Relaxed surfaces of Ta2N3 (Pnma)

Miller indices refer to the conventional cell with roughly a = 8.2 Å, b = 3.0 Å, c = 8.1 Å. A slab's termination, or an adsorbate's site, needn't be the most stable one. Unless it was free, the lattice is the bulk crystal's, which may come from another functional.

A (101) slab with C added as an adsorbate (CN48Ta32), relaxed in RPBE with the first 56 atoms held:
81
Lattice="6.0212 0 0 0 11.6652 0 0 0 26.3301" pbc="T T F"
N 2.258 0.62 6.391
N 5.269 0.62 6.391
N 0.753 9.558 6.691
N 3.763 9.558 6.691
N 2.258 3.385 7.097
N 5.269 3.385 7.097
Ta 0.753 1.812 7.354
Ta 3.763 1.812 7.354
N 2.258 6.232 7.607
N 5.269 6.232 7.607
Ta 0.753 7.776 7.61
Ta 3.763 7.776 7.61
Ta 2.258 10.663 7.585
Ta 5.269 10.663 7.585
Ta 0.753 4.617 8.039
Ta 3.763 4.617 8.039
N 2.258 0.925 8.693
N 5.269 0.925 8.693
N 2.258 8.531 8.824
N 5.269 8.531 8.824
N 0.753 10.633 9.306
N 3.763 10.633 9.306
N 0.753 2.956 9.401
N 3.763 2.956 9.401
N 0.753 5.326 10.072
N 3.763 5.326 10.072
Ta 2.258 6.857 10.1
Ta 5.269 6.857 10.1
Ta 0.753 0.87 10.25
Ta 3.763 0.87 10.25
Ta 2.258 3.858 10.632
Ta 5.269 3.858 10.632
Ta 2.258 9.752 10.678
Ta 5.269 9.752 10.678
N 0.753 8.166 10.992
N 3.763 8.166 10.992
N 2.258 1.831 11.484
N 5.269 1.831 11.484
N 0.753 11.025 11.649
N 3.763 11.025 11.649
N 2.258 6.376 12.182
N 5.269 6.376 12.182
N 0.753 3.905 12.346
N 3.763 3.905 12.346
N 2.258 9.235 12.838
N 5.269 9.235 12.838
Ta 0.753 1.878 13.198
Ta 3.763 1.878 13.198
Ta 0.753 7.648 13.152
Ta 3.763 7.648 13.152
Ta 2.258 4.865 13.58
Ta 5.269 4.865 13.58
Ta 0.753 10.544 13.731
Ta 3.763 10.544 13.731
N 2.258 0.41 13.758
N 5.269 0.41 13.758
N 2.274 2.798 14.424
N 5.253 2.798 14.424
N 2.282 6.77 14.525
N 5.245 6.77 14.525
N 0.753 8.859 15.011
N 0.753 4.764 15.115
N 3.763 4.839 15.162
N 3.763 8.84 15.164
Ta 2.268 1.164 15.771
Ta 5.259 1.164 15.771
Ta 0.753 6.595 16.137
N 0.753 11.274 16.061
Ta 3.763 6.707 16.185
N 3.763 11.23 16.228
Ta 2.198 9.746 16.25
Ta 5.328 9.746 16.25
Ta 2.263 3.943 16.502
Ta 5.264 3.943 16.502
N 0.753 2.356 16.732
N 3.763 2.39 16.767
N 1.988 7.882 17.376
N 5.538 7.882 17.376
N 0.753 5.083 17.456
N 3.763 5.18 17.46
C 0.753 8.492 17.567

A (101) slab with C added as an adsorbate (CN48Ta32), relaxed in RPBE with the first 56 atoms held:
81
Lattice="6.0212 0 0 0 11.6652 0 0 0 26.3301" pbc="T T F"
N 2.258 0.62 6.391
N 5.269 0.62 6.391
N 0.753 9.558 6.691
N 3.763 9.558 6.691
N 2.258 3.385 7.097
N 5.269 3.385 7.097
Ta 0.753 1.812 7.354
Ta 3.763 1.812 7.354
N 2.258 6.232 7.607
N 5.269 6.232 7.607
Ta 0.753 7.776 7.61
Ta 3.763 7.776 7.61
Ta 2.258 10.663 7.585
Ta 5.269 10.663 7.585
Ta 0.753 4.617 8.039
Ta 3.763 4.617 8.039
N 2.258 0.925 8.693
N 5.269 0.925 8.693
N 2.258 8.531 8.824
N 5.269 8.531 8.824
N 0.753 10.633 9.306
N 3.763 10.633 9.306
N 0.753 2.956 9.401
N 3.763 2.956 9.401
N 0.753 5.326 10.072
N 3.763 5.326 10.072
Ta 2.258 6.857 10.1
Ta 5.269 6.857 10.1
Ta 0.753 0.87 10.25
Ta 3.763 0.87 10.25
Ta 2.258 3.858 10.632
Ta 5.269 3.858 10.632
Ta 2.258 9.752 10.678
Ta 5.269 9.752 10.678
N 0.753 8.166 10.992
N 3.763 8.166 10.992
N 2.258 1.831 11.484
N 5.269 1.831 11.484
N 0.753 11.025 11.649
N 3.763 11.025 11.649
N 2.258 6.376 12.182
N 5.269 6.376 12.182
N 0.753 3.905 12.346
N 3.763 3.905 12.346
N 2.258 9.235 12.838
N 5.269 9.235 12.838
Ta 0.753 1.878 13.198
Ta 3.763 1.878 13.198
Ta 0.753 7.648 13.152
Ta 3.763 7.648 13.152
Ta 2.258 4.865 13.58
Ta 5.269 4.865 13.58
Ta 0.753 10.544 13.731
Ta 3.763 10.544 13.731
N 2.258 0.41 13.758
N 5.269 0.41 13.758
N 2.258 2.794 14.43
N 5.269 2.816 14.452
N 2.258 6.771 14.506
N 5.269 6.794 14.489
N 0.751 8.813 15.072
N 3.765 8.813 15.072
N 0.736 4.89 15.325
N 3.78 4.89 15.325
Ta 2.258 1.092 15.77
Ta 5.269 1.136 15.781
Ta 0.708 6.892 16.148
Ta 3.808 6.892 16.148
Ta 2.258 9.647 16.243
Ta 5.269 9.676 16.226
N 0.751 11.189 16.209
N 3.764 11.189 16.209
Ta 2.258 3.776 16.333
Ta 5.269 3.925 16.466
N 0.73 2.36 16.728
N 3.786 2.36 16.728
N 2.258 7.835 17.159
N 5.269 7.897 17.201
N 1.019 5.071 17.978
N 3.497 5.071 17.978
C 2.258 5.14 18.173

A (013) slab with C added as an adsorbate (CN48Ta32), relaxed in RPBE with the first 40 atoms held:
81
Lattice="8.2622 0 0 0 12.2224 0 0 0 21.9341" pbc="T T F"
N 1.478 0.461 5.566
N 2.653 6.572 5.566
Ta 2.645 1.827 6.346
N 3.788 3.569 6.298
Ta 1.486 7.939 6.346
N 0.343 9.68 6.298
Ta 4.206 5.712 6.387
Ta 8.187 11.823 6.387
N 7.161 1.474 6.497
N 5.233 7.585 6.497
N 6.096 4.76 6.741
N 6.297 10.871 6.741
N 1.1 3.352 6.837
N 3.031 9.463 6.837
N 4.382 0.889 6.879
N 8.011 7 6.879
Ta 5.684 2.626 7.176
Ta 8.062 4.919 7.168
Ta 6.709 8.738 7.176
Ta 4.332 11.03 7.168
Ta 0.183 1.908 8.235
Ta 3.949 8.019 8.235
N 2.312 1.757 8.339
N 1.819 7.868 8.339
Ta 2.536 3.886 8.357
N 3.75 5.75 8.359
Ta 1.595 9.997 8.357
N 0.381 11.861 8.359
N 7.247 3.64 8.574
N 5.146 9.751 8.574
N 1.035 5.341 8.846
N 3.096 11.452 8.846
N 6.466 1.103 8.975
N 4.557 3.19 8.984
N 5.927 7.214 8.975
N 7.836 9.301 8.984
Ta 4.307 1.019 9.108
Ta 5.73 5.021 9.147
Ta 8.086 7.13 9.108
Ta 6.664 11.132 9.147
Ta 0.167 3.994 10.325
Ta 2.527 6.041 10.282
Ta 3.95 10.11 10.314
Ta 1.598 12.202 10.272
N 3.736 7.911 10.429
N 0.42 1.82 10.46
N 2.33 3.892 10.488
N 1.812 10.024 10.519
N 7.25 5.808 10.641
N 5.176 11.855 10.589
N 3.094 1.383 10.841
N 1.072 7.467 10.899
N 4.546 5.358 11.031
Ta 6.672 1.15 11.077
N 6.456 3.252 11.073
Ta 5.756 7.225 11.075
Ta 8.167 9.216 11.065
N 7.893 11.491 11.096
Ta 4.33 3.111 11.17
N 5.998 9.326 11.163
Ta 3.99 0.168 12.193
Ta 1.596 2.441 12.25
Ta 2.687 8.362 12.189
Ta 0.32 6.113 12.338
N 0.264 4.077 12.57
N 3.833 10.247 12.595
N 1.955 0.244 12.684
N 5.242 1.661 12.694
N 2.256 6.327 12.734
N 3.056 3.532 12.989
Ta 4.162 5.273 13.045
N 4.562 7.57 13.038
N 7.489 7.916 12.97
Ta 5.497 9.311 13.049
Ta 0.132 11.795 13.012
Ta 6.633 3.224 13.086
N 1.073 9.456 13.127
N 7.84 1.435 13.207
C 8.061 9.099 13.452
N 7.23 10.142 13.924
N 5.744 4.709 14.005

A (013) slab with C added as an adsorbate (CN48Ta32), relaxed in RPBE with the first 40 atoms held:
81
Lattice="8.2622 0 0 0 12.2224 0 0 0 21.9341" pbc="T T F"
N 1.478 0.461 5.566
N 2.653 6.572 5.566
Ta 2.645 1.827 6.346
N 3.788 3.569 6.298
Ta 1.486 7.939 6.346
N 0.343 9.68 6.298
Ta 4.206 5.712 6.387
Ta 8.187 11.823 6.387
N 7.161 1.474 6.497
N 5.233 7.585 6.497
N 6.096 4.76 6.741
N 6.297 10.871 6.741
N 1.1 3.352 6.837
N 3.031 9.463 6.837
N 4.382 0.889 6.879
N 8.011 7 6.879
Ta 5.684 2.626 7.176
Ta 8.062 4.919 7.168
Ta 6.709 8.738 7.176
Ta 4.332 11.03 7.168
Ta 0.183 1.908 8.235
Ta 3.949 8.019 8.235
N 2.312 1.757 8.339
N 1.819 7.868 8.339
Ta 2.536 3.886 8.357
N 3.75 5.75 8.359
Ta 1.595 9.997 8.357
N 0.381 11.861 8.359
N 7.247 3.64 8.574
N 5.146 9.751 8.574
N 1.035 5.341 8.846
N 3.096 11.452 8.846
N 6.466 1.103 8.975
N 4.557 3.19 8.984
N 5.927 7.214 8.975
N 7.836 9.301 8.984
Ta 4.307 1.019 9.108
Ta 5.73 5.021 9.147
Ta 8.086 7.13 9.108
Ta 6.664 11.132 9.147
Ta 1.601 0.004 10.28
Ta 0.174 4.003 10.33
Ta 2.531 6.021 10.335
Ta 3.931 10.104 10.343
N 0.43 1.829 10.448
N 2.337 3.88 10.48
N 3.73 7.918 10.467
N 1.769 10.07 10.49
N 7.266 5.818 10.648
N 5.153 11.882 10.584
N 3.115 1.367 10.865
N 1.062 7.489 10.852
N 4.6 5.355 11.016
Ta 6.659 1.157 11.054
N 6.472 3.263 11.056
Ta 5.765 7.253 11.083
Ta 8.132 9.258 11.089
N 5.983 9.366 11.119
N 7.873 11.516 11.057
Ta 4.345 3.099 11.17
Ta 1.611 2.415 12.248
Ta 3.945 0.109 12.26
Ta 0.353 6.149 12.321
Ta 2.718 8.26 12.278
N 2.374 6.167 12.514
N 5.249 1.67 12.609
N 0.3 4.099 12.561
N 3.835 10.237 12.575
N 1.94 0.25 12.693
N 7.414 7.967 12.849
N 3.098 3.492 12.979
Ta 4.207 5.268 13.02
Ta 8.253 11.745 13.033
Ta 6.712 3.218 13.071
N 4.576 7.565 13.074
Ta 5.591 9.422 13.064
N 1.017 9.498 13.106
N 7.86 1.468 13.152
C 0.454 8.291 13.202
N 6.784 10.739 13.866
N 5.775 4.648 14

A (013) slab with C added as an adsorbate (CN48Ta32), relaxed in RPBE with the first 40 atoms held:
81
Lattice="8.2622 0 0 0 12.2224 0 0 0 21.9341" pbc="T T F"
N 1.478 0.461 5.566
N 2.653 6.572 5.566
Ta 2.645 1.827 6.346
N 3.788 3.569 6.298
Ta 1.486 7.939 6.346
N 0.343 9.68 6.298
Ta 4.206 5.712 6.387
Ta 8.187 11.823 6.387
N 7.161 1.474 6.497
N 5.233 7.585 6.497
N 6.096 4.76 6.741
N 6.297 10.871 6.741
N 1.1 3.352 6.837
N 3.031 9.463 6.837
N 4.382 0.889 6.879
N 8.011 7 6.879
Ta 5.684 2.626 7.176
Ta 8.062 4.919 7.168
Ta 6.709 8.738 7.176
Ta 4.332 11.03 7.168
Ta 0.183 1.908 8.235
Ta 3.949 8.019 8.235
N 2.312 1.757 8.339
N 1.819 7.868 8.339
Ta 2.536 3.886 8.357
N 3.75 5.75 8.359
Ta 1.595 9.997 8.357
N 0.381 11.861 8.359
N 7.247 3.64 8.574
N 5.146 9.751 8.574
N 1.035 5.341 8.846
N 3.096 11.452 8.846
N 6.466 1.103 8.975
N 4.557 3.19 8.984
N 5.927 7.214 8.975
N 7.836 9.301 8.984
Ta 4.307 1.019 9.108
Ta 5.73 5.021 9.147
Ta 8.086 7.13 9.108
Ta 6.664 11.132 9.147
Ta 0.191 4.002 10.349
Ta 2.532 6.103 10.297
Ta 3.952 10.121 10.322
Ta 1.589 12.183 10.293
N 3.71 7.953 10.444
N 0.376 1.812 10.471
N 2.35 3.964 10.532
N 1.797 10.009 10.471
N 7.252 5.795 10.59
N 5.144 11.91 10.599
N 3.067 1.366 10.847
N 1.025 7.474 10.869
N 4.528 5.411 11.039
Ta 6.593 1.15 11.079
Ta 4.238 3.14 11.073
N 6.386 3.296 11.051
Ta 5.739 7.271 11.06
N 5.957 9.4 11.055
N 7.849 11.483 11.051
Ta 8.074 9.198 11.162
Ta 3.88 0.135 12.249
Ta 2.581 8.513 12.238
Ta 0.191 6.202 12.284
Ta 1.107 2.123 12.383
N 3.871 10.271 12.54
N 5.113 1.763 12.618
N 0.19 4.089 12.562
N 7.171 7.792 12.592
N 1.882 0.171 12.7
N 2.204 6.366 12.684
N 1.08 9.612 12.965
Ta 0.053 11.367 13.035
N 7.727 1.416 13.118
Ta 6.571 3.273 13.051
Ta 4.203 5.67 13.062
N 4.506 7.672 13.136
Ta 5.652 9.38 13.056
C 3.138 3.805 13.579
N 2.454 2.886 13.914
N 5.682 4.749 13.943
N 6.74 10.703 13.966

A (100) slab with Cl added as an adsorbate (ClN72Ta48), relaxed in r2SCAN with the first 60 atoms held:
121
Lattice="2.9811 8.1478 0 -8.9432 0 0 0 0 30.7844" pbc="T T F"
N -8.198 1.04 5.718
N -5.217 1.04 5.718
N -2.236 1.04 5.718
Ta -6.707 0.165 6.494
Ta -3.726 0.165 6.494
Ta -0.745 0.165 6.494
N -5.217 6.684 6.982
N -2.236 6.684 6.982
N 0.745 6.684 6.982
N -6.707 3.712 7.071
N -3.726 3.712 7.071
N -0.745 3.712 7.071
Ta -6.707 5.536 7.868
Ta -3.726 5.536 7.868
Ta -0.745 5.536 7.868
Ta -5.217 2.768 8.099
Ta -2.236 2.768 8.099
Ta 0.745 2.768 8.099
N -6.707 1.063 8.259
N -3.726 1.063 8.259
N -0.745 1.063 8.259
N -5.217 4.612 9.07
N -2.236 4.612 9.07
N 0.745 4.612 9.07
N -3.726 6.812 9.593
N -0.745 6.812 9.593
N 2.236 6.812 9.593
Ta -8.198 0.137 9.679
Ta -5.217 0.137 9.679
Ta -2.236 0.137 9.679
N -5.217 2.406 10.231
N -2.236 2.406 10.231
N 0.745 2.406 10.231
Ta -6.707 3.92 10.514
Ta -3.726 3.92 10.514
Ta -0.745 3.92 10.514
N -6.707 0.46 11.167
N -3.726 0.46 11.167
N -0.745 0.46 11.167
N -5.217 5.127 11.655
N -2.236 5.127 11.655
N 0.745 5.127 11.655
Ta -3.726 6.632 11.875
Ta -0.745 6.632 11.875
Ta 2.236 6.632 11.875
Ta -8.198 1.556 12.319
Ta -5.217 1.556 12.319
Ta -2.236 1.556 12.319
N -6.707 3.076 12.5
N -3.726 3.076 12.5
N -0.745 3.076 12.5
N -5.217 7.783 13.093
N -2.236 7.783 13.093
N 0.745 7.783 13.093
Ta -5.217 4.157 13.685
Ta -2.236 4.157 13.685
Ta 0.745 4.157 13.685
N -6.707 5.726 13.852
N -3.726 5.726 13.852
N -0.745 5.726 13.852
N -8.195 1.637 14.434
N -5.215 1.64 14.431
N -2.24 1.638 14.433
Ta -6.706 0.069 14.602
Ta -3.733 0.073 14.597
Ta -0.741 0.076 14.593
N -6.702 3.685 15.19
N -3.725 3.695 15.202
N -0.753 3.683 15.191
N -5.218 7.139 15.791
N -2.229 7.138 15.799
N 0.738 7.157 15.792
Ta -6.72 5.616 15.952
Ta -3.728 5.62 15.963
Ta -0.734 5.608 15.954
Ta -5.227 2.562 16.402
Ta -2.229 2.565 16.391
Ta 0.755 2.556 16.393
N -6.704 1.051 16.632
N -3.731 1.062 16.628
N -0.743 1.059 16.621
N -5.226 4.549 17.12
N -2.223 4.534 17.127
N 0.743 4.532 17.12
Ta 0.736 8.018 17.738
Ta -5.207 7.98 17.788
Ta -2.241 7.974 17.807
N -3.721 6.458 18.072
N -0.709 6.484 18.106
N 2.198 6.505 18.063
N -5.203 2.743 18.615
N -2.234 2.719 18.608
N 0.736 2.728 18.612
Ta -6.712 4.226 18.625
Ta -3.705 4.267 18.667
Ta -0.749 4.254 18.67
N -6.701 0.548 19.205
N -3.731 0.539 19.207
N -0.744 0.558 19.18
N -2.234 5.11 19.994
N -5.264 5.179 19.976
N 0.8 5.151 19.976
Ta -3.717 6.834 20.206
Ta 2.308 6.917 20.229
Ta -2.235 1.558 20.348
Ta -0.853 6.843 20.307
Ta -8.178 1.515 20.369
Ta -5.216 1.499 20.376
N 0.755 7.832 21.101
N -6.703 2.729 21.166
N -3.741 2.756 21.176
N -0.718 2.757 21.167
N -5.246 7.886 21.25
N -2.234 7.895 21.282
Ta -5.208 4.315 21.735
Ta 0.73 4.327 21.731
Ta -2.242 4.29 22.062
N -3.737 5.442 22.237
N -0.748 5.461 22.22
N -6.704 5.151 22.545
Cl -2.208 3.066 24.058

A (100) slab with Cl added as an adsorbate (ClN72Ta48), relaxed in r2SCAN with the first 60 atoms held:
121
Lattice="2.9811 8.1478 0 -8.9432 0 0 0 0 30.7844" pbc="T T F"
N -8.198 1.04 5.718
N -5.217 1.04 5.718
N -2.236 1.04 5.718
Ta -6.707 0.165 6.494
Ta -3.726 0.165 6.494
Ta -0.745 0.165 6.494
N -5.217 6.684 6.982
N -2.236 6.684 6.982
N 0.745 6.684 6.982
N -6.707 3.712 7.071
N -3.726 3.712 7.071
N -0.745 3.712 7.071
Ta -6.707 5.536 7.868
Ta -3.726 5.536 7.868
Ta -0.745 5.536 7.868
Ta -5.217 2.768 8.099
Ta -2.236 2.768 8.099
Ta 0.745 2.768 8.099
N -6.707 1.063 8.259
N -3.726 1.063 8.259
N -0.745 1.063 8.259
N -5.217 4.612 9.07
N -2.236 4.612 9.07
N 0.745 4.612 9.07
N -3.726 6.812 9.593
N -0.745 6.812 9.593
N 2.236 6.812 9.593
Ta -8.198 0.137 9.679
Ta -5.217 0.137 9.679
Ta -2.236 0.137 9.679
N -5.217 2.406 10.231
N -2.236 2.406 10.231
N 0.745 2.406 10.231
Ta -6.707 3.92 10.514
Ta -3.726 3.92 10.514
Ta -0.745 3.92 10.514
N -6.707 0.46 11.167
N -3.726 0.46 11.167
N -0.745 0.46 11.167
N -5.217 5.127 11.655
N -2.236 5.127 11.655
N 0.745 5.127 11.655
Ta -3.726 6.632 11.875
Ta -0.745 6.632 11.875
Ta 2.236 6.632 11.875
Ta -8.198 1.556 12.319
Ta -5.217 1.556 12.319
Ta -2.236 1.556 12.319
N -6.707 3.076 12.5
N -3.726 3.076 12.5
N -0.745 3.076 12.5
N -5.217 7.783 13.093
N -2.236 7.783 13.093
N 0.745 7.783 13.093
Ta -5.217 4.157 13.685
Ta -2.236 4.157 13.685
Ta 0.745 4.157 13.685
N -6.707 5.726 13.852
N -3.726 5.726 13.852
N -0.745 5.726 13.852
N -8.192 1.636 14.429
N -5.221 1.637 14.432
N -2.239 1.633 14.431
Ta -6.712 0.071 14.595
Ta -3.721 0.067 14.595
Ta -0.747 0.07 14.6
N -6.711 3.695 15.2
N -3.729 3.681 15.192
N -0.739 3.678 15.195
N -5.21 7.136 15.787
N -2.232 7.148 15.798
N 0.734 7.136 15.796
Ta -6.707 5.621 15.962
Ta -3.715 5.607 15.952
Ta -0.757 5.602 15.961
Ta -5.223 2.568 16.393
Ta -2.241 2.558 16.392
Ta 0.752 2.569 16.4
N -6.706 1.055 16.619
N -3.729 1.056 16.621
N -0.746 1.065 16.617
N -2.221 4.528 17.132
N 0.718 4.545 17.137
N -5.208 4.553 17.123
Ta -2.228 8.004 17.741
Ta -5.221 7.979 17.777
Ta 0.739 7.98 17.793
N 2.23 6.47 18.042
N -3.688 6.487 18.089
N -0.786 6.475 18.137
N -2.288 2.715 18.571
N 0.786 2.722 18.574
N -5.218 2.762 18.638
Ta -6.722 4.265 18.647
Ta -0.76 4.225 18.718
Ta -3.71 4.259 18.651
N -6.706 0.548 19.179
N -3.736 0.553 19.2
N -0.754 0.577 19.159
N -2.301 5.113 20.009
N 0.818 5.143 20.026
N -5.238 5.194 20.027
Ta 2.23 6.904 20.144
Ta -5.227 1.523 20.347
Ta -2.252 1.545 20.346
Ta -8.217 1.551 20.325
Ta -0.638 6.847 20.319
Ta -3.811 6.904 20.258
N -0.754 2.874 20.871
N -2.252 7.827 21.115
N -6.722 2.722 21.195
N -3.745 2.729 21.242
N -5.222 7.917 21.233
N 0.778 7.94 21.249
Ta -5.204 4.296 21.771
Ta 0.726 4.305 21.927
Ta -2.189 4.369 21.887
N -0.72 5.596 22.109
N -3.727 5.303 22.45
N -6.696 5.128 22.633
Cl -0.732 3.151 23.737

A (100) slab with CO added as an adsorbate (CN72OTa48), relaxed in r2SCAN with the first 60 atoms held:
122
Lattice="2.9811 8.1478 0 -8.9432 0 0 0 0 30.7844" pbc="T T F"
N -8.198 1.04 5.718
N -5.217 1.04 5.718
N -2.236 1.04 5.718
Ta -6.707 0.165 6.494
Ta -3.726 0.165 6.494
Ta -0.745 0.165 6.494
N -5.217 6.684 6.982
N -2.236 6.684 6.982
N 0.745 6.684 6.982
N -6.707 3.712 7.071
N -3.726 3.712 7.071
N -0.745 3.712 7.071
Ta -6.707 5.536 7.868
Ta -3.726 5.536 7.868
Ta -0.745 5.536 7.868
Ta -5.217 2.768 8.099
Ta -2.236 2.768 8.099
Ta 0.745 2.768 8.099
N -6.707 1.063 8.259
N -3.726 1.063 8.259
N -0.745 1.063 8.259
N -5.217 4.612 9.07
N -2.236 4.612 9.07
N 0.745 4.612 9.07
N -3.726 6.812 9.593
N -0.745 6.812 9.593
N 2.236 6.812 9.593
Ta -8.198 0.137 9.679
Ta -5.217 0.137 9.679
Ta -2.236 0.137 9.679
N -5.217 2.406 10.231
N -2.236 2.406 10.231
N 0.745 2.406 10.231
Ta -6.707 3.92 10.514
Ta -3.726 3.92 10.514
Ta -0.745 3.92 10.514
N -6.707 0.46 11.167
N -3.726 0.46 11.167
N -0.745 0.46 11.167
N -5.217 5.127 11.655
N -2.236 5.127 11.655
N 0.745 5.127 11.655
Ta -3.726 6.632 11.875
Ta -0.745 6.632 11.875
Ta 2.236 6.632 11.875
Ta -8.198 1.556 12.319
Ta -5.217 1.556 12.319
Ta -2.236 1.556 12.319
N -6.707 3.076 12.5
N -3.726 3.076 12.5
N -0.745 3.076 12.5
N -5.217 7.783 13.093
N -2.236 7.783 13.093
N 0.745 7.783 13.093
Ta -5.217 4.157 13.685
Ta -2.236 4.157 13.685
Ta 0.745 4.157 13.685
N -6.707 5.726 13.852
N -3.726 5.726 13.852
N -0.745 5.726 13.852
N -8.201 1.651 14.43
N -5.218 1.652 14.431
N -2.232 1.652 14.429
Ta -6.702 0.083 14.597
Ta -3.726 0.082 14.608
Ta -0.75 0.082 14.6
N -6.713 3.704 15.184
N -3.72 3.703 15.188
N -0.747 3.715 15.193
N -2.243 7.147 15.792
N 0.751 7.149 15.791
N -5.216 7.158 15.789
Ta -6.7 5.623 15.957
Ta -3.735 5.622 15.957
Ta -0.744 5.635 15.964
Ta -5.223 2.558 16.407
Ta -2.234 2.566 16.412
Ta 0.746 2.581 16.41
N -6.707 1.049 16.628
N -3.726 1.049 16.628
N -0.747 1.053 16.627
N -5.215 4.533 17.112
N -2.247 4.549 17.119
N 0.753 4.556 17.119
Ta -5.216 8.038 17.725
Ta -2.231 7.992 17.799
Ta 0.739 7.997 17.795
N -0.748 6.483 18.048
N -3.762 6.498 18.087
N 2.272 6.507 18.075
Ta -6.698 4.199 18.588
Ta -3.731 4.199 18.596
Ta -0.755 4.219 18.594
N -5.227 2.721 18.682
N -2.23 2.731 18.688
N 0.745 2.727 18.68
N -6.705 0.518 19.222
N -3.73 0.55 19.223
N -0.75 0.531 19.213
N -5.231 5.112 19.993
N -2.216 5.107 20.021
N 0.739 5.141 20.011
Ta -3.64 6.815 20.244
Ta -0.75 6.835 20.159
Ta 2.158 6.847 20.225
Ta -8.203 1.466 20.376
Ta -5.214 1.463 20.423
Ta -2.25 1.486 20.42
N -5.22 7.738 21.122
N -6.719 2.628 21.294
N -3.746 2.633 21.32
N -0.729 2.611 21.3
N -2.238 7.811 21.263
N 0.749 7.82 21.252
Ta -5.216 4.265 21.746
Ta 0.754 4.237 21.766
Ta -2.229 4.24 21.876
N -3.73 5.255 22.44
N -6.708 5.143 22.525
N -0.719 5.129 22.586
C -2.246 3.006 23.955
O -2.214 2.498 24.957

A (100) slab with CO added as an adsorbate (CN72OTa48), relaxed in r2SCAN with the first 60 atoms held:
122
Lattice="2.9811 8.1478 0 -8.9432 0 0 0 0 30.7844" pbc="T T F"
N -8.198 1.04 5.718
N -5.217 1.04 5.718
N -2.236 1.04 5.718
Ta -6.707 0.165 6.494
Ta -3.726 0.165 6.494
Ta -0.745 0.165 6.494
N -5.217 6.684 6.982
N -2.236 6.684 6.982
N 0.745 6.684 6.982
N -6.707 3.712 7.071
N -3.726 3.712 7.071
N -0.745 3.712 7.071
Ta -6.707 5.536 7.868
Ta -3.726 5.536 7.868
Ta -0.745 5.536 7.868
Ta -5.217 2.768 8.099
Ta -2.236 2.768 8.099
Ta 0.745 2.768 8.099
N -6.707 1.063 8.259
N -3.726 1.063 8.259
N -0.745 1.063 8.259
N -5.217 4.612 9.07
N -2.236 4.612 9.07
N 0.745 4.612 9.07
N -3.726 6.812 9.593
N -0.745 6.812 9.593
N 2.236 6.812 9.593
Ta -8.198 0.137 9.679
Ta -5.217 0.137 9.679
Ta -2.236 0.137 9.679
N -5.217 2.406 10.231
N -2.236 2.406 10.231
N 0.745 2.406 10.231
Ta -6.707 3.92 10.514
Ta -3.726 3.92 10.514
Ta -0.745 3.92 10.514
N -6.707 0.46 11.167
N -3.726 0.46 11.167
N -0.745 0.46 11.167
N -5.217 5.127 11.655
N -2.236 5.127 11.655
N 0.745 5.127 11.655
Ta -3.726 6.632 11.875
Ta -0.745 6.632 11.875
Ta 2.236 6.632 11.875
Ta -8.198 1.556 12.319
Ta -5.217 1.556 12.319
Ta -2.236 1.556 12.319
N -6.707 3.076 12.5
N -3.726 3.076 12.5
N -0.745 3.076 12.5
N -5.217 7.783 13.093
N -2.236 7.783 13.093
N 0.745 7.783 13.093
Ta -5.217 4.157 13.685
Ta -2.236 4.157 13.685
Ta 0.745 4.157 13.685
N -6.707 5.726 13.852
N -3.726 5.726 13.852
N -0.745 5.726 13.852
N -8.198 1.653 14.432
N -5.216 1.653 14.432
N -2.237 1.653 14.432
Ta -6.708 0.087 14.597
Ta -3.725 0.084 14.597
Ta -0.745 0.087 14.599
N -6.708 3.708 15.196
N -3.727 3.708 15.193
N -0.744 3.706 15.195
N 0.745 7.149 15.785
N -5.218 7.152 15.785
N -2.235 7.151 15.783
Ta -6.707 5.63 15.964
Ta -3.725 5.632 15.965
Ta -0.747 5.628 15.965
Ta -5.208 2.565 16.411
Ta -2.246 2.561 16.41
Ta 0.746 2.558 16.406
N -6.707 1.061 16.627
N -3.726 1.055 16.63
N -0.746 1.061 16.629
N -5.22 4.541 17.121
N -2.233 4.538 17.12
N 0.745 4.532 17.12
Ta -5.218 7.99 17.778
Ta -2.237 7.992 17.765
Ta 0.747 7.987 17.776
N -3.724 6.479 18.047
N -0.744 6.473 18.057
N 2.231 6.473 18.057
Ta -6.715 4.236 18.631
Ta -3.726 4.223 18.616
Ta -0.74 4.233 18.632
N -2.233 2.749 18.671
N 0.745 2.742 18.667
N -5.22 2.75 18.671
N -3.725 0.539 19.206
N -0.747 0.546 19.21
N -6.707 0.552 19.203
N 0.746 5.123 20.038
N -5.208 5.16 20.031
N -2.248 5.158 20.029
Ta -0.735 6.849 20.19
Ta -3.736 6.868 20.174
Ta 2.235 6.853 20.185
Ta -8.2 1.485 20.409
Ta -5.218 1.468 20.402
Ta -2.235 1.464 20.406
N -5.213 7.827 21.224
N -2.238 7.807 21.212
N 0.743 7.811 21.226
N -6.693 2.638 21.279
N -3.727 2.638 21.262
N -0.761 2.64 21.279
Ta -5.214 4.248 21.783
Ta -2.24 4.25 21.78
Ta 0.745 4.247 21.89
N -3.727 5.06 22.625
N -6.689 5.159 22.575
N -0.764 5.165 22.567
C 0.742 3.011 23.966
O 0.74 2.546 24.989
